Relaxed structures: V(110) on HfO2(−111) (baddeleyite structure)

The metal film is strained to fit the substrate, and the learned potential PET-MAD placed it. DFT then relaxed the substrate's upper half and the film's two nearest planes, with the rest of the film rigid.

The substrate's slab alone (12 Hf and 24 O atoms), relaxed in r2SCAN+rVV10:
36
Lattice="6.7021 0 0 3.222 6.5133 0 0 0 27.6267" pbc="T T F"
O 1.703 1.589 5.5
O 4.651 2.442 5.941
O 3.186 5.781 6.031
Hf 6.648 1.502 6.378
O 6.795 3.618 6.38
Hf 4.805 4.388 6.647
O 6.168 5.974 6.684
Hf 3.057 1.513 6.936
Hf 8.106 5.097 6.925
O 2.854 3.661 7.434
O 5.052 0.548 7.64
O 1.117 1.445 7.983
O 5.04 4.091 8.615
O 7.821 4.788 8.985
O 3.332 1.727 9.221
Hf 3.088 3.913 9.527
O 3.292 5.942 9.63
Hf 4.828 0.315 9.787
Hf 1.358 0.984 9.957
O 6.114 1.894 10.106
Hf 6.303 3.931 10.23
O 6.098 6.084 10.524
O 1.585 3.031 10.762
O 4.363 3.739 11.138
O 8.297 6.378 11.766
O 1.143 0.753 12.1
O 6.553 4.163 12.325
Hf 8.009 2.723 12.814
Hf 6.361 6.307 12.821
O 3.243 1.847 13.067
Hf 4.604 3.433 13.105
O 2.615 4.203 13.366
Hf 9.47 6.32 13.368
O 6.228 2.035 13.71
O 4.759 5.381 13.814
O 7.714 6.234 14.253

The strained film alone (28 V atoms), relaxed in r2SCAN+rVV10:
28
Lattice="6.7021 0 0 3.222 6.5133 0 0 0 27.6267" pbc="T T F"
V 5.148 0.342 16.473
V 2.736 1.272 16.473
V 7.026 2.203 16.473
V 4.614 3.133 16.473
V 2.201 4.063 16.473
V 6.492 4.994 16.473
V 4.08 5.924 16.473
V 0.59 0.808 18.455
V 4.88 1.738 18.455
V 2.468 2.669 18.455
V 6.758 3.599 18.455
V 4.346 4.53 18.455
V 8.636 5.46 18.455
V 6.224 6.391 18.455
V 5.147 0.344 20.558
V 2.735 1.275 20.558
V 7.025 2.205 20.558
V 4.613 3.136 20.558
V 2.201 4.066 20.558
V 6.491 4.997 20.558
V 4.079 5.927 20.558
V 0.59 0.809 22.662
V 4.88 1.74 22.662
V 2.468 2.67 22.662
V 6.758 3.601 22.662
V 4.346 4.531 22.662
V 8.636 5.462 22.662
V 6.224 6.392 22.662
